Relaxed structures from a DFT study of Be on C's site in C (Fd-3m)

They can include metastable forms and reference structures, such as a clean host or a free molecule. Learned potentials proposed many of the starting structures, and made any amorphous part.

A periodic cell (BeC255, net moment 2 μB), relaxed in HSE06:
256
Lattice="-7.0907 7.0907 7.0907 7.0907 -7.0907 7.0907 7.0907 7.0907 -7.0907" pbc="T T T"
C 6.203 6.205 -6.204
C 7.088 5.321 -5.317
C 5.317 7.091 -5.317
C 6.202 4.433 -4.431
C 4.431 6.205 -4.431
C 7.086 3.548 -3.543
C 5.317 5.319 -3.545
C 3.546 7.092 -3.545
C 6.202 2.659 -2.657
C 9.746 2.66 -2.654
C 4.431 4.428 -2.663
C 7.975 4.433 -2.657
C 6.203 6.207 -2.658
C 4.433 7.979 -2.659
C 2.661 9.749 -2.658
C 3.544 1.772 -1.773
C 7.085 1.773 -1.767
C 10.634 1.773 -1.77
C 5.316 3.545 -1.772
C 8.86 3.548 -1.769
C 3.541 5.306 -1.783
C 7.088 5.321 -1.771
C 5.32 7.099 -1.772
C 3.553 8.866 -1.772
C 1.775 10.634 -1.771
C 2.659 0.886 -0.885
C 6.201 0.887 -0.884
C 9.749 0.887 -0.885
C 13.294 0.886 -0.885
C 4.43 2.658 -0.886
C 7.975 2.659 -0.884
C 11.521 2.659 -0.885
C 2.655 4.427 -0.887
C 6.203 4.432 -0.885
C 4.431 6.201 -0.887
C 2.655 7.977 -0.887
C 0.886 9.749 -0.885
C 3.449 6.996 -0.064
C 0 0 0.001
C 3.546 0 0
C 7.09 0.001 0.001
C 10.637 0.001 0.001
C 1.772 1.771 0
C 5.316 1.772 0.001
C 8.863 1.773 0.002
C 12.407 1.772 0.001
C 3.544 3.543 0
C 7.09 3.545 0.002
C 1.752 5.298 -0.001
C 5.315 5.315 0.002
C 1.769 8.861 0.002
C -0.001 10.636 0.002
Be 4.477 8.023 0.841
C 2.659 -0.887 0.887
C 6.204 -0.886 0.886
C 9.752 -0.883 0.887
C 0.886 0.886 0.886
C 4.431 0.886 0.886
C 7.977 0.887 0.887
C 11.522 0.887 0.887
C 2.658 2.658 0.886
C 6.204 2.658 0.887
C 9.75 2.658 0.887
C 0.877 4.423 0.886
C 4.43 4.43 0.888
C 7.98 4.428 0.886
C 2.642 6.188 0.885
C 6.205 6.201 0.887
C 0.884 7.976 0.888
C -0.888 9.75 0.887
C 2.655 9.751 0.887
C 0.882 11.526 0.886
C 3.546 -1.773 1.772
C 7.092 -1.771 1.771
C 10.636 -1.772 1.773
C 1.773 0 1.772
C 5.317 0 1.772
C 8.864 0.001 1.773
C -0.001 1.772 1.772
C 3.546 1.771 1.771
C 7.09 1.772 1.773
C 10.636 1.773 1.773
C 1.771 3.542 1.772
C 5.318 3.543 1.774
C 8.865 3.543 1.774
C -0.004 5.317 1.772
C 3.543 5.31 1.774
C 7.101 5.306 1.777
C 1.764 7.089 1.774
C -0.003 8.864 1.774
C -1.774 10.636 1.773
C 1.76 10.647 1.777
C 5.382 6.996 1.868
C 3.45 8.927 1.868
C 2.657 -2.657 2.66
C 0.885 -0.885 2.659
C 4.431 -0.887 2.659
C 7.976 -0.886 2.658
C -0.886 0.887 2.658
C 2.662 0.886 2.656
C 6.203 0.886 2.658
C 9.75 0.886 2.659
C -2.659 2.659 2.658
C 0.888 2.659 2.657
C 4.432 2.658 2.659
C 7.978 2.658 2.66
C -0.887 4.433 2.657
C 2.658 4.429 2.66
C 6.205 4.427 2.662
C 0.883 6.204 2.66
C 4.433 6.188 2.676
C -0.888 7.978 2.659
C 2.642 7.979 2.676
C 0.881 9.751 2.662
C 1.77 -1.77 3.547
C 5.317 -1.773 3.545
C 8.861 -1.774 3.543
C 0.001 0.002 3.544
C 3.546 0 3.545
C 7.088 -0.001 3.543
C -1.771 1.775 3.544
C 1.778 1.772 3.539
C 5.318 1.771 3.546
C 8.864 1.772 3.546
C -3.544 3.547 3.544
C 0.002 3.548 3.541
C 3.546 3.542 3.547
C 7.092 3.541 3.548
C -1.774 5.324 3.539
C 1.772 5.318 3.545
C -3.546 7.092 3.545
C -0.004 7.092 3.547
C -1.775 8.864 3.546
C 5.315 8.861 3.548
C 3.541 -3.535 3.557
C 5.319 5.298 3.565
C 3.543 7.089 3.553
C 1.752 8.864 3.565
C 6.203 -4.433 4.432
C 4.431 -2.655 4.436
C 7.975 -2.66 4.43
C 2.659 -0.885 4.433
C 6.202 -0.887 4.431
C 9.748 -0.887 4.429
C 0.896 0.89 4.421
C 4.431 0.886 4.432
C 7.972 0.886 4.428
C -0.881 2.664 4.424
C 2.661 2.659 4.43
C 6.204 2.657 4.434
C -2.656 4.442 4.421
C 0.888 4.434 4.43
C 4.431 4.423 4.441
C 7.978 4.43 4.433
C -4.431 6.205 4.433
C -0.887 6.207 4.43
C 2.658 6.204 4.435
C 6.205 6.201 4.437
C -2.66 7.977 4.432
C 0.877 7.977 4.441
C 4.43 7.976 4.434
C 7.09 -5.32 5.319
C 5.316 -3.546 5.319
C 8.86 -3.549 5.316
C 3.544 -1.77 5.321
C 7.086 -1.775 5.316
C 1.773 0.002 5.317
C 5.317 0 5.318
C 8.851 -0.004 5.308
C 0.019 1.774 5.299
C 3.546 1.772 5.318
C 7.09 1.771 5.319
C 1.777 3.548 5.316
C 5.318 3.54 5.324
C -1.771 3.565 5.299
C -3.544 5.319 5.317
C 0.002 5.323 5.316
C 3.546 5.317 5.321
C 7.092 5.315 5.322
C -5.316 7.09 5.321
C -1.774 7.092 5.318
C 1.771 7.092 5.321
C 5.318 7.09 5.321
C 7.975 -4.434 6.204
C 2.658 -2.658 6.206
C 6.202 -2.661 6.204
C 0.885 -0.884 6.206
C 4.431 -0.885 6.205
C 7.972 -0.89 6.204
C -0.864 0.908 6.182
C 2.659 0.887 6.204
C 6.203 0.886 6.205
C -2.638 2.681 6.182
C 0.894 2.664 6.199
C 4.432 2.657 6.207
C -4.43 4.431 6.206
C -0.881 4.44 6.199
C 2.661 4.434 6.205
C 6.204 4.43 6.207
C -6.204 6.204 6.206
C -2.659 6.205 6.204
C 0.888 6.207 6.205
C 4.432 6.204 6.206
C -1.699 1.846 7.017
C 7.085 -3.551 7.09
C 3.544 -3.545 7.092
C 1.772 -1.772 7.091
C 5.316 -1.773 7.091
C -0.001 0.008 7.088
C 3.544 0.001 7.091
C 7.087 -0.001 7.091
C 1.774 1.775 7.089
C 5.317 1.772 7.092
C -3.538 3.545 7.088
C 3.546 3.545 7.092
C 0.019 3.565 7.089
C -5.318 5.318 7.091
C -1.771 5.32 7.089
C 1.778 5.324 7.092
C 5.318 5.318 7.092
C 6.201 -4.434 7.977
C 4.431 -2.659 7.977
C 2.658 -0.886 7.977
C 6.202 -0.887 7.977
C 0.886 0.888 7.976
C 4.431 0.887 7.977
C -0.864 2.681 7.955
C 2.659 2.659 7.977
C -2.658 4.432 7.976
C 0.896 4.442 7.974
C 4.431 4.432 7.978
C 5.317 -3.545 8.863
C 3.545 -1.772 8.863
C 1.772 0.001 8.863
C 5.316 0.001 8.862
C -0.001 1.775 8.855
C 3.544 1.773 8.863
C -1.771 3.545 8.855
C 1.773 3.547 8.862
C 2.66 -2.66 9.75
C 4.431 -0.883 9.747
C 2.658 0.886 9.749
C 0.885 2.658 9.747
C 4.431 2.658 9.749
C -0.888 4.431 9.747
C 2.659 4.431 9.749
C 0.888 -0.887 9.751
C -0.886 0.886 9.753
C -2.66 2.66 9.753
C 1.775 -1.774 10.638
C 0.01 -0.004 10.648
C 1.772 1.772 10.635
C -0.002 3.544 10.633
C 3.544 3.543 10.634
C 0.89 0.886 11.527
C 2.658 2.658 11.521

A periodic cell (BeC255, charge -1, net moment 1 μB), relaxed in HSE06:
256
Lattice="-7.0907 7.0907 7.0907 7.0907 -7.0907 7.0907 7.0907 7.0907 -7.0907" pbc="T T T"
C 6.202 6.203 -6.202
C 7.088 5.32 -5.318
C 5.316 7.09 -5.317
C 6.203 4.431 -4.431
C 4.431 6.204 -4.43
C 3.545 3.545 -3.544
C 7.09 3.545 -3.545
C 5.317 5.318 -3.545
C 3.546 7.092 -3.544
C 2.659 2.658 -2.659
C 6.204 2.658 -2.659
C 4.431 4.431 -2.659
C 7.975 4.433 -2.66
C 2.661 6.207 -2.658
C 6.203 6.205 -2.658
C 4.431 7.977 -2.658
C 2.659 9.749 -2.659
C 3.545 1.773 -1.773
C 7.09 1.772 -1.772
C 10.619 1.755 -1.754
C 1.775 3.546 -1.772
C 5.318 3.543 -1.774
C 8.864 3.543 -1.774
C 3.546 5.319 -1.772
C 7.09 5.317 -1.774
C 1.773 7.092 -1.772
C 5.318 7.091 -1.772
C 3.545 8.864 -1.772
C 2.659 0.887 -0.887
C 6.203 0.887 -0.886
C 9.732 0.888 -0.868
C 0.897 2.659 -0.875
C 4.431 2.659 -0.886
C 7.975 2.658 -0.885
C 11.517 2.653 -0.884
C 2.661 4.433 -0.884
C 6.204 4.428 -0.889
C 9.75 4.43 -0.888
C 0.887 6.207 -0.884
C 4.432 6.205 -0.885
C 2.659 7.978 -0.885
C 3.544 0.003 -0.002
C 7.088 0 0.002
C 10.631 -0.004 0.007
C 14.179 0.001 0
C 1.776 1.772 0.005
C 5.317 1.773 0
C 8.853 1.77 0.01
C 12.407 1.771 0
C 0 3.546 0.003
C 3.546 3.546 0.002
C 7.09 3.544 -0.001
C 10.636 3.543 0
C 1.774 5.32 0.002
C 5.32 5.312 -0.005
C 0 7.092 0.002
C 3.548 7.094 0.004
C 1.766 8.866 -0.005
C 2.656 -0.882 0.885
C 6.202 -0.885 0.885
C 9.747 -0.889 0.891
C 0.885 0.887 0.887
C 4.431 0.887 0.886
C 7.97 0.887 0.893
C 11.52 0.884 0.889
C -0.888 2.658 0.887
C 2.661 2.66 0.889
C 6.203 2.659 0.887
C 9.748 2.657 0.889
C 0.887 4.433 0.889
C 4.432 4.432 0.887
C 7.978 4.429 0.885
C -0.886 6.207 0.889
C 2.662 6.208 0.89
C 6.204 6.193 0.876
C 0.887 7.978 0.887
C 4.436 7.982 0.893
C -0.887 9.749 0.887
C 2.648 9.75 0.876
C 0.883 11.524 0.885
C 3.541 -1.766 1.769
C 7.088 -1.773 1.774
C 10.635 -1.775 1.776
C 1.77 0.003 1.772
C 5.316 0.001 1.773
C 8.861 -0.001 1.776
C -0.001 1.773 1.773
C 3.546 1.773 1.774
C 7.087 1.772 1.776
C 10.635 1.772 1.774
C -1.773 3.545 1.773
C 1.773 3.546 1.774
C 5.318 3.546 1.773
C 8.865 3.543 1.773
C 0 5.319 1.774
C 3.548 5.322 1.777
C 7.094 5.313 1.771
C -1.772 7.092 1.774
C 1.776 7.094 1.777
C 5.335 7.085 1.767
C 0 8.864 1.773
C 3.539 8.881 1.767
C -1.774 10.633 1.776
C 1.767 10.64 1.771
C 9.75 -2.66 2.66
C 2.641 -2.641 2.661
C 0.88 -0.881 2.66
C 4.429 -0.885 2.658
C 7.976 -0.886 2.66
C -0.889 0.887 2.66
C 2.658 0.887 2.659
C 6.202 0.887 2.66
C 9.749 0.886 2.66
C -2.659 2.657 2.66
C 0.886 2.659 2.66
C 4.431 2.66 2.66
C 7.976 2.658 2.66
C -0.887 4.431 2.66
C 2.659 4.432 2.661
C 6.205 4.432 2.659
C -2.659 6.204 2.659
C 0.887 6.205 2.661
C 4.436 6.21 2.664
C -0.886 7.977 2.66
C 2.664 7.982 2.664
C -2.659 9.748 2.66
C 0.886 9.75 2.659
C 3.528 -3.527 3.528
C 1.762 -1.763 3.543
C 5.316 -1.773 3.544
C 8.867 -1.768 3.546
C -0.004 0.003 3.545
C 3.545 0.001 3.545
C 7.09 0 3.546
C -1.774 1.772 3.546
C 1.772 1.773 3.546
C 5.317 1.773 3.545
C 8.863 1.772 3.546
C -3.543 3.542 3.545
C -0.002 3.543 3.546
C 3.545 3.546 3.546
C 7.09 3.545 3.545
C -1.773 5.318 3.546
C 1.766 5.312 3.549
C 5.319 5.32 3.547
C -3.545 7.09 3.545
C 0 7.091 3.546
Be 5.258 8.804 3.486
C -1.773 8.863 3.545
C 1.774 8.864 3.547
C 3.539 7.085 3.564
C 4.427 -2.657 4.426
C 7.987 -2.648 4.432
C 2.657 -0.885 4.43
C 6.203 -0.886 4.431
C 0.885 0.887 4.432
C 4.432 0.887 4.43
C 7.976 0.887 4.432
C -0.888 2.658 4.432
C 2.659 2.659 4.431
C 6.203 2.659 4.431
C -2.659 4.431 4.432
C 0.882 4.428 4.432
C 4.431 4.432 4.433
C 7.978 4.43 4.431
C -4.43 6.203 4.43
C -0.887 6.205 4.431
C 2.648 6.193 4.432
C 6.203 6.206 4.431
C -2.659 7.978 4.43
C 0.886 7.977 4.433
C 2.66 9.748 4.431
C 6.29 -4.345 4.518
C 4.375 7.921 4.519
C 5.314 -3.544 5.32
C 3.546 -1.773 5.316
C 7.091 -1.77 5.319
C 1.774 0 5.316
C 5.318 0 5.318
C -0.001 1.772 5.318
C 3.548 1.772 5.315
C 7.088 1.773 5.317
C -1.774 3.545 5.318
C 1.771 3.544 5.319
C 5.317 3.545 5.318
C 8.861 3.545 5.317
C -3.546 5.32 5.316
C -0.002 5.317 5.319
C 3.542 5.313 5.323
C 7.088 5.319 5.316
C -1.774 7.094 5.315
C 1.767 7.088 5.323
C 5.3 7.074 5.337
C 6.204 -2.648 6.216
C 0.887 -0.888 6.202
C 4.432 -0.886 6.204
C -0.886 0.886 6.205
C 2.664 0.887 6.199
C 6.204 0.887 6.204
C -2.66 2.66 6.205
C 0.887 2.658 6.203
C 4.432 2.658 6.204
C 7.973 2.659 6.201
C -4.434 4.433 6.202
C -0.888 4.433 6.203
C 2.657 4.429 6.206
C 6.203 4.43 6.206
C -2.659 6.21 6.199
C 0.883 6.203 6.206
C 4.433 6.187 6.223
C 7.975 6.205 6.203
C 6.198 7.972 6.206
C 1.774 -1.775 7.089
C 5.317 -1.768 7.095
C 0.004 -0.002 7.086
C 3.547 -0.001 7.089
C -1.772 1.774 7.093
C 1.782 1.77 7.081
C 5.318 1.772 7.091
C -3.548 3.55 7.086
C -0.003 3.543 7.092
C 3.545 3.543 7.093
C 7.088 3.545 7.09
C -5.321 5.32 7.089
C -1.776 5.328 7.081
C 1.77 5.316 7.093
C 5.314 5.308 7.101
C 4.432 -2.66 7.978
C 2.663 -0.889 7.975
C 0.904 0.888 7.96
C 4.432 0.886 7.977
C -0.888 2.658 7.979
C 2.66 2.657 7.976
C -2.658 4.45 7.96
C 0.884 4.43 7.978
C 4.432 4.426 7.983
C 0.018 1.755 8.847
C -1.791 3.564 8.847
C 3.547 -1.775 8.863
C 1.779 -0.004 8.86
C 3.546 1.772 8.864
C 1.772 3.543 8.865
C -0.8 0.83 9.694
C 2.66 0.884 9.748
C -2.716 2.746 9.694
C 0.887 2.653 9.746
C -0.893 4.433 9.746
C 2.664 -2.665 9.751
C 0.904 -0.904 9.752
C 1.782 -1.783 10.633
C 0.018 -0.017 10.619
C 1.772 1.771 10.635
C 0.001 3.547 10.633
C 0.887 0.882 11.517
C 1.772 0.001 12.407
C 0.001 1.769 12.411

A periodic cell (BeC255, charge -2), relaxed in HSE06:
256
Lattice="-7.0907 7.0907 7.0907 7.0907 -7.0907 7.0907 7.0907 7.0907 -7.0907" pbc="T T T"
C 6.203 6.204 -6.204
C 7.088 5.32 -5.318
C 6.204 4.431 -4.431
C 4.431 6.205 -4.431
C 3.544 3.545 -3.544
C 7.091 3.545 -3.546
C 5.317 5.318 -3.545
C 3.547 7.093 -3.544
C 2.658 2.659 -2.658
C 4.431 4.431 -2.659
C 7.976 4.432 -2.66
C 2.663 6.209 -2.659
C 6.204 6.205 -2.659
C 4.432 7.978 -2.659
C 2.659 9.749 -2.659
C 3.544 1.773 -1.773
C 7.091 1.772 -1.773
C 1.776 3.548 -1.769
C 5.318 3.543 -1.775
C 8.866 3.542 -1.776
C 3.547 5.32 -1.772
C 7.091 5.316 -1.775
C 1.774 7.093 -1.772
C 5.318 7.091 -1.772
C 3.545 8.864 -1.772
C 2.659 0.887 -0.886
C 6.204 0.887 -0.886
C 9.735 0.89 -0.872
C 0.9 2.655 -0.872
C 4.431 2.659 -0.886
C 7.976 2.658 -0.886
C 2.661 4.433 -0.885
C 6.203 4.427 -0.891
C 0.887 6.207 -0.885
C 4.432 6.204 -0.886
C 2.658 7.978 -0.886
C 3.544 0.002 -0.002
C 7.088 -0.001 0.002
C 10.633 -0.003 0.004
C 1.78 1.776 0.008
C 5.317 1.773 0
C 8.855 1.769 0.008
C 0.002 3.548 0.004
C 3.547 3.546 0.002
C 7.091 3.543 -0.002
C 1.775 5.32 0.003
C 5.321 5.31 -0.008
C 0 7.093 0.002
C 3.548 7.094 0.003
C 1.764 8.867 -0.008
C 2.657 -0.884 0.885
C 6.203 -0.886 0.886
C 9.748 -0.888 0.889
C 0.886 0.887 0.887
C 4.431 0.886 0.887
C 7.971 0.887 0.892
C 11.522 0.886 0.886
C -0.887 2.659 0.886
C 2.663 2.658 0.892
C 6.204 2.659 0.887
C 9.749 2.658 0.887
C 0.887 4.433 0.889
C 4.432 4.431 0.886
C 7.978 4.429 0.885
C -0.887 6.209 0.892
C 2.661 6.207 0.889
C 6.2 6.19 0.873
C 0.886 7.978 0.886
C 4.434 7.98 0.892
C -0.887 9.749 0.887
C 2.644 9.746 0.873
C 0.883 11.524 0.885
C 3.542 -1.769 1.77
C 7.087 -1.776 1.776
C 10.635 -1.775 1.775
C 1.77 0.002 1.772
C 5.317 -0.001 1.773
C 8.861 -0.001 1.775
C 12.407 0 1.772
C -0.001 1.773 1.772
C 3.547 1.774 1.776
C 7.087 1.772 1.776
C 10.636 1.772 1.772
C -1.772 3.545 1.772
C 1.774 3.546 1.775
C 5.318 3.546 1.773
C 8.865 3.543 1.772
C 0 5.32 1.775
C 3.548 5.321 1.776
C 7.093 5.314 1.77
C -1.772 7.093 1.776
C 1.775 7.094 1.776
C 5.337 7.082 1.764
C 0 8.864 1.773
C 3.536 8.882 1.764
C -1.774 10.633 1.776
C 1.768 10.639 1.77
C 9.749 -2.659 2.661
C 2.644 -2.645 2.663
C 0.881 -0.881 2.66
C 4.431 -0.887 2.659
C 7.977 -0.886 2.661
C -0.888 0.887 2.659
C 2.659 0.886 2.66
C 6.203 0.886 2.66
C 9.75 0.887 2.66
C -2.658 2.658 2.659
C 0.885 2.659 2.66
C 4.432 2.659 2.66
C 7.976 2.659 2.66
C -0.887 4.431 2.66
C 2.658 4.431 2.661
C 6.204 4.432 2.659
C -2.659 6.205 2.66
C 0.886 6.204 2.661
C 4.434 6.209 2.662
C -0.887 7.978 2.66
C 2.663 7.98 2.662
C -2.66 9.749 2.66
C 0.886 9.75 2.659
C 1.764 -1.765 3.542
C 5.317 -1.776 3.546
C 8.871 -1.765 3.549
C -0.003 0.003 3.545
C 3.545 -0.001 3.545
C 7.09 -0.001 3.546
C -1.773 1.773 3.546
C 1.772 1.773 3.546
C 5.317 1.773 3.546
C 8.863 1.773 3.546
C -3.543 3.543 3.545
C -0.003 3.543 3.547
C 3.545 3.546 3.547
C 7.09 3.546 3.545
C -1.773 5.318 3.546
C 1.764 5.31 3.549
C 5.317 5.322 3.546
C 0 7.091 3.547
C -1.773 8.863 3.546
C 1.776 8.863 3.546
C 7.099 -3.536 3.565
C 3.536 7.082 3.565
C 4.434 -2.664 4.429
C 7.991 -2.645 4.428
C 2.658 -0.886 4.431
C 6.204 -0.887 4.432
C 0.885 0.887 4.432
C 4.432 0.886 4.431
C 7.976 0.886 4.432
C -0.888 2.658 4.432
C 2.659 2.659 4.432
C 6.203 2.659 4.431
C -2.659 4.431 4.432
C 0.881 4.427 4.431
C 4.431 4.432 4.432
C 7.977 4.431 4.431
C -4.432 6.204 4.431
C -0.887 6.205 4.432
C 2.644 6.19 4.428
C 6.201 6.209 4.429
C -2.66 7.978 4.431
C 0.886 7.977 4.432
C -0.887 9.749 4.431
C 2.663 9.747 4.429
C 6.265 -4.37 4.493
C 4.37 7.916 4.493
C 7.099 -5.299 5.327
C 5.337 -3.536 5.327
C 3.548 -1.776 5.315
C 7.093 -1.769 5.321
C 1.774 -0.001 5.316
C 5.318 -0.001 5.318
C -0.001 1.772 5.319
C 3.547 1.772 5.316
C 7.087 1.774 5.316
C -1.774 3.545 5.319
C 1.77 3.543 5.319
C 5.317 3.546 5.318
C 8.861 3.546 5.316
C -3.547 5.32 5.316
C -0.003 5.316 5.319
C 3.542 5.314 5.321
C 7.087 5.321 5.315
C -1.774 7.093 5.316
C 1.768 7.088 5.321
C 5.298 7.082 5.327
C 3.536 8.844 5.327
C 4.434 -4.434 6.2
C 2.661 -2.662 6.202
C 6.2 -2.645 6.219
C 0.887 -0.888 6.202
C 4.432 -0.886 6.205
C -0.887 0.886 6.205
C 2.663 0.887 6.2
C 6.203 0.886 6.204
C -2.66 2.659 6.205
C 0.886 2.658 6.205
C 4.431 2.659 6.204
C 7.971 2.658 6.2
C -4.434 4.433 6.202
C -0.888 4.432 6.205
C 2.657 4.429 6.206
C 6.203 4.432 6.205
C -2.659 6.209 6.2
C 0.883 6.203 6.206
C 4.435 6.19 6.219
C 7.087 -7.087 7.088
C 5.317 -5.318 7.087
C 3.548 -3.549 7.088
C 1.775 -1.775 7.089
C 5.321 -1.765 7.099
C 0.002 -0.003 7.087
C 3.547 -0.001 7.089
C -1.773 1.773 7.095
C 1.78 1.769 7.083
C 5.317 1.773 7.091
C -3.549 3.548 7.087
C -0.004 3.542 7.094
C 3.544 3.543 7.093
C 7.088 3.546 7.089
C -5.321 5.32 7.089
C -1.777 5.326 7.083
C 1.77 5.316 7.093
C 5.314 5.31 7.099
C 4.432 -2.659 7.978
C 2.661 -0.888 7.976
C 0.9 0.89 7.963
C 4.431 0.887 7.978
C -0.89 2.656 7.982
C 2.659 2.658 7.977
C -2.656 4.446 7.963
C 0.883 4.429 7.98
C 4.432 4.427 7.982
C 3.547 -1.775 8.863
C 1.776 -0.003 8.861
C 0.008 1.754 8.855
C 3.544 1.772 8.864
C 1.769 3.542 8.867
C -1.792 3.554 8.855
C -0.826 0.825 9.689
C 2.658 0.886 9.75
C -2.721 2.72 9.689
C 2.663 -2.664 9.751
C 0.9 -0.9 9.754
C 0.881 2.656 9.753
C -0.89 4.427 9.753
C 1.78 -1.781 10.633
C 0.008 -0.009 10.617
C 3.544 0 10.636
Be -1.773 1.773 10.636
C 1.769 1.773 10.636
C -3.555 3.554 10.617
C 0.881 0.889 11.52
C 1.769 0.003 12.406
C 0.883 -0.884 13.293
C -0.89 0.889 13.29
